Relaxed crystal structures

LaPd2Al10 (Fmmm), relaxed in r2SCAN:
{"group": "Fmmm", "cell": {"a": 5.421, "b": 12.528, "c": 13.118}, "sites": [["La", "4a", 0, 0, 0], ["Pd", "8d", 0.25, 0, 0.25], ["Al", "8e", 0.25, 0.25, 0], ["Al", "16m", 0, 0.1095, 0.384], ["Al", "16m", 0, 0.1726, 0.1798]]}

LaPd2Al10 (Fmmm), relaxed in MS2:
{"group": "Fmmm", "cell": {"a": 5.426, "b": 12.502, "c": 13.112}, "sites": [["La", "4a", 0, 0, 0], ["Pd", "8d", 0.25, 0, 0.25], ["Al", "8e", 0.25, 0.25, 0], ["Al", "16m", 0, 0.1086, 0.3856], ["Al", "16m", 0, 0.1717, 0.1809]]}
